Relaxed crystal structures

YAu3S3 (P63/mmc), relaxed in r2SCAN+rVV10:
{"group": "P6_3/mmc", "cell": {"a": 7.12, "c": 7.37}, "sites": [["Y", "2a", 0, 0, 0], ["Au", "6h", 0.4558, 0.9116, 0.25], ["S", "6h", 0.8366, 0.6732, 0.25]]}

YAu3S3 (Im-3), relaxed in r2SCAN+rVV10:
{"group": "Im-3", "cell": {"a": 10.915}, "sites": [["Y", "8c", 0.25, 0.25, 0.25], ["Au", "12d", 0.2887, 0, 0], ["Au", "12e", 0.2225, 0, 0.5], ["S", "24g", 0, 0.2876, 0.2114]]}

YAu3S3 (R-3), relaxed in r2SCAN+rVV10:
{"group": "R-3", "cell": {"a": 12.382, "c": 7.515}, "sites": [["Y", "3a", 0, 0, 0], ["Y", "3b", 0, 0, 0.5], ["Au", "18f", 0.4283, -0.0204, 0.7665], ["S", "18f", 0.1783, 0.0401, 0.256]]}

YAu3S3 (R-3c), relaxed in r2SCAN+rVV10:
{"group": "R-3c", "cell": {"a": 7.844, "c": 18.057}, "sites": [["Y", "6b", 0, 0, 0], ["Au", "18d", 0.5, 0, 0], ["S", "18e", 0.58, 0, 0.25]]}

YAu3S3 (Fddd), relaxed in r2SCAN+rVV10:
{"group": "Fddd", "origin": 1, "cell": {"a": 8.964, "b": 25.78, "c": 10.824}, "sites": [["Y", "16f", 0, 0.3176, 0], ["Au", "16c", 0.125, 0.125, 0.125], ["Au", "32h", 0.8894, 0.0441, 0.6599], ["S", "16g", 0, 0, 0.1763], ["S", "32h", 0.9426, 0.3439, 0.2446]]}

YAu3S3 (Fddd), relaxed in r2SCAN+rVV10:
{"group": "Fddd", "origin": 1, "cell": {"a": 8.684, "b": 23.812, "c": 12.136}, "sites": [["Y", "16f", 0, 0.0877, 0], ["Au", "16f", 0, 0.6593, 0], ["Au", "32h", 0.3599, 0.0343, 0.1431], ["S", "16e", 0.2099, 0, 0], ["S", "32h", 0.0116, 0.0875, 0.2259]]}

YAu3S3 (P2/c), relaxed in r2SCAN+rVV10:
{"group": "P2/c", "cell": {"a": 10.846, "b": 4.26, "c": 7.275, "beta": 97.74}, "sites": [["Y", "2e", 0, 0.2051, 0.25], ["Au", "2b", 0.5, 0.5, 0], ["Au", "4g", 0.3153, 0.0932, 0.6842], ["S", "2f", 0.5, 0.1755, 0.25], ["S", "4g", 0.12, 0.2915, 0.6038]]}

YAu3S3 (Pccm), relaxed in r2SCAN+rVV10:
{"group": "Pccm", "cell": {"a": 5.397, "b": 25.793, "c": 7.927}, "sites": [["Y", "2d", 0.5, 0, 0], ["Y", "4k", 0, 0.0904, 0.25], ["S", "2a", 0, 0, 0], ["S", "4l", 0.5, 0.0711, 0.25], ["S", "4q", -0.1014, 0.1507, 0], ["S", "4q", 0.2888, 0.3063, 0], ["S", "4q", 0.7129, 0.4353, 0], ["Au", "4q", 0.1106, 0.2267, 0], ["Au", "4l", 0.5, 0.313, 0.25], ["Au", "4q", -0.0167, 0.3673, 0], ["Au", "4l", 0.5, 0.4369, 0.25], ["Au", "2c", 0, 0.5, 0]]}

YAu3S3 (Pbcm), relaxed in r2SCAN+rVV10:
{"group": "Pbcm", "cell": {"a": 4.264, "b": 7.246, "c": 21.604}, "sites": [["Y", "4c", 0.2077, 0.25, 0], ["S", "8e", 0.2893, 0.5808, 0.06], ["Au", "8e", 0.0943, 0.6108, 0.1578], ["S", "4d", 0.8262, 0.6298, 0.25], ["Au", "4d", 0.5014, 0.3792, 0.25]]}

LaAu3S3 (P2/c), relaxed in r2SCAN+rVV10:
{"group": "P2/c", "cell": {"a": 10.227, "b": 4.48, "c": 7.697, "beta": 93.43}, "sites": [["La", "2e", 0, 0.1975, 0.25], ["Au", "2b", 0.5, 0.5, 0], ["Au", "4g", 0.3178, 0.0672, 0.6789], ["S", "2f", 0.5, 0.2176, 0.25], ["S", "4g", 0.1286, 0.3037, 0.5877]]}

LaAu3S3 (Fddd), relaxed in r2SCAN+rVV10:
{"group": "Fddd", "origin": 1, "cell": {"a": 8.727, "b": 24.907, "c": 12.507}, "sites": [["La", "16f", 0, 0.0873, 0], ["Au", "16f", 0, 0.665, 0], ["Au", "32h", 0.3654, 0.0363, 0.1369], ["S", "16e", 0.2215, 0, 0], ["S", "32h", 0.0106, 0.0836, 0.23]]}

YAu3S3 (C2/c), relaxed in r2SCAN+rVV10:
{"group": "C2/c", "cell": {"a": 21.671, "b": 8.101, "c": 7.133, "beta": 97.29}, "sites": [["Y", "8f", 0.1845, 0.1424, 0.1707], ["Au", "8f", 0.0179, 0.1926, 0.483], ["Au", "8f", 0.0753, 0.4914, 0.753], ["Au", "8f", 0.1764, 0.3344, 0.5497], ["S", "8f", 0.0775, 0.3154, 0.011], ["S", "8f", 0.1177, 0.0985, 0.4716], ["S", "8f", 0.2403, 0.4353, 0.1024]]}
